Relaxed structures from a DFT study of the aqueous equilibrium [Ga(H2O)6]³⁺ + CO3²⁻ ⇌ [Ga(HCO3)(OH)(H2O)4]⁺ + H2O; ligand, in any protonation state: carbonate

They can include metastable forms and fragments. Learned potentials proposed many of the starting structures.

A dissolved species (1 C, 1 Ga, 10 H and 8 O atoms, charge +1, singlet), relaxed in B3LYP-D4 in a continuum of water:
20
pbc="F F F"
Ga 0.404 0.031 -0.566
O -2.797 -0.06 0.352
C -1.943 0.089 1.241
O -0.671 0.153 1.081
O -2.376 0.198 2.505
O 1.954 0.394 0.767
O 1.505 -0.081 -2.052
O 0.082 2.068 -0.732
O 0.486 -2.011 -0.178
O -1.252 -0.239 -1.699
H -1.62 0.308 3.109
H 1.759 0.155 1.689
H 2.799 -0.036 0.547
H 2.443 -0.007 -1.828
H 0.687 2.51 -1.353
H 0.132 2.569 0.1
H 0.436 -2.265 0.759
H 1.273 -2.452 -0.541
H -1.274 -1.1 -2.151
H -2.025 -0.222 -1.051

A dissolved species (1 C, 1 Ga, 8 H and 7 O atoms, charge +1, singlet), relaxed in B3LYP-D4 in a continuum of water:
17
pbc="F F F"
Ga -0.029 0.034 0.074
O -1.692 -0.425 1.028
C -1.916 0.855 1.287
O -0.948 1.614 0.786
O -2.891 1.286 1.909
O 1.526 0.914 -0.827
O 1.131 -0.165 1.736
O 0.528 -1.829 -0.388
O -0.904 0.175 -1.773
H 2.403 0.817 -0.416
H 1.636 0.753 -1.781
H 1.284 0.657 2.234
H 2 -0.59 1.625
H 0.969 -1.951 -1.248
H -0.176 -2.501 -0.335
H -1.484 0.951 -1.874
H -1.436 -0.596 -2.038

A dissolved species (1 C, 1 Ga, 8 H and 7 O atoms, charge +1, singlet), relaxed in B3LYP-D4 in a continuum of water:
17
pbc="F F F"
Ga -0.446 0.068 -0.132
O -0.641 -1.641 1.051
C 0.608 -1.609 1.257
O 1.285 -0.674 0.718
O 1.164 -2.531 2.014
O -0.552 1.256 1.545
O -2.21 0.266 -0.601
O 0.058 -1.093 -1.752
O 0.552 1.589 -1.032
H 2.126 -2.386 2.083
H 0.27 1.694 1.829
H -1.237 1.946 1.511
H -2.343 1.038 -1.171
H -0.465 -0.919 -2.554
H 0.993 -1.087 -2.022
H 0.526 1.596 -2.005
H 0.312 2.486 -0.741

A dissolved species (1 C, 1 Ga, 10 H and 8 O atoms, charge +1, singlet), relaxed in B3LYP-D4 in a continuum of water:
20
pbc="F F F"
Ga 0.511 0.113 0.155
O -2.295 -1.586 0.304
C -2.352 -0.378 0.603
O -1.381 0.452 0.613
O -3.522 0.174 0.963
O 0.232 -1.872 -0.115
O 1.216 -0.066 1.866
O 0.674 2.156 -0.035
O -0.1 0.212 -1.83
O 2.411 0.021 -0.677
H 0.683 -2.41 0.557
H 1.374 0.796 2.276
H 2.505 -0.412 -1.543
H 0.205 -0.513 -2.402
H 0.062 2.663 0.527
H -0.761 -1.994 0.026
H 1.563 2.511 0.14
H 3.059 -0.399 -0.086
H 0.135 1.037 -2.289
H -4.219 -0.506 0.946

A dissolved species (1 C, 1 Ga, 8 H and 7 O atoms, charge +1, singlet), relaxed in B3LYP-D4 in a continuum of water:
17
pbc="F F F"
Ga -0.044 -0.012 0
O -1.694 -0.436 0.981
C -1.87 0.845 1.28
O -0.888 1.584 0.78
O -2.819 1.288 1.932
O 1.451 0.939 -0.938
O 1.162 -0.341 1.616
O 0.567 -1.826 -0.574
O -0.986 0.073 -1.81
H 1.991 1.518 -0.37
H 2.074 0.375 -1.43
H 1.052 0.304 2.337
H 2.118 -0.388 1.436
H 0.068 -2.234 -1.305
H 0.642 -2.498 0.127
H -0.884 0.912 -2.295
H -1.942 -0.103 -1.766

A dissolved species (1 C, 1 Ga, 8 H and 7 O atoms, charge +1, singlet), relaxed in B3LYP-D4 in a continuum of water:
17
pbc="F F F"
Ga -0.03 0.035 0.077
O -1.696 -0.437 1.02
C -1.925 0.841 1.288
O -0.957 1.607 0.796
O -2.904 1.265 1.909
O 1.526 0.924 -0.812
O 1.125 -0.165 1.742
O 0.523 -1.829 -0.387
O -0.898 0.185 -1.774
H 2.406 0.807 -0.413
H 1.624 0.792 -1.772
H 1.292 0.661 2.23
H 1.986 -0.607 1.639
H 1.034 -1.945 -1.208
H -0.2 -2.482 -0.414
H -1.502 0.944 -1.865
H -1.404 -0.598 -2.056

A dissolved species with 12 outer waters (1 C, 1 Ga, 34 H and 20 O atoms, charge +1, singlet), relaxed in B3LYP-D4 in a continuum of water:
56
pbc="F F F"
Ga 0.105 0.756 -0.668
O -2.223 -1.604 -0.612
C -2.589 -0.416 -0.465
O -1.883 0.615 -0.73
O -3.81 -0.13 -0.005
O 0.32 -1.187 -1.133
O 0.237 0.432 1.215
O -0.222 2.742 -0.467
O 0.132 1.051 -2.685
O 2.162 1.036 -0.822
H 1.018 -1.687 -0.614
H -0.138 1.184 1.707
H 2.509 0.593 -1.645
H 0.883 0.54 -3.07
H -0.585 2.936 0.445
H -0.572 -1.594 -0.954
H 0.587 3.295 -0.6
H 2.631 0.652 -0.037
H 0.277 1.995 -2.99
H -4.304 -0.949 0.329
O 2.579 -0.165 -3.159
H 3.232 0.15 -3.801
H 2.793 -1.121 -2.982
O -5.062 -2.176 1.048
H -5.596 -1.877 1.8
H -4.275 -2.631 1.441
O 2.268 -2.449 0.148
H 1.841 -3.061 0.802
H 2.628 -1.711 0.689
O -0.571 -1.672 2.667
H -0.507 -1.356 3.58
H -0.295 -0.898 2.094
O -1.21 2.852 1.981
H -2.174 2.614 1.941
H -1.147 3.637 2.544
O 2.797 -0.119 1.505
H 1.831 0.122 1.622
H 3.286 0.243 2.258
O 3.059 -2.737 -2.469
H 3.985 -3.014 -2.537
H 2.861 -2.723 -1.503
O 0.701 3.506 -3.532
H 1.264 3.8 -2.782
H -0.055 4.113 -3.535
O 0.914 -3.885 2.012
H 1.46 -4.153 2.766
H 0.389 -3.11 2.332
O -2.608 -3.252 1.565
H -1.992 -2.74 2.133
H -2.464 -2.828 0.691
O -3.814 2.118 1.735
H -3.853 1.333 1.148
H -4.222 1.829 2.566
O 2.16 3.796 -1.193
H 2.499 2.892 -1.024
H 2.761 4.413 -0.749
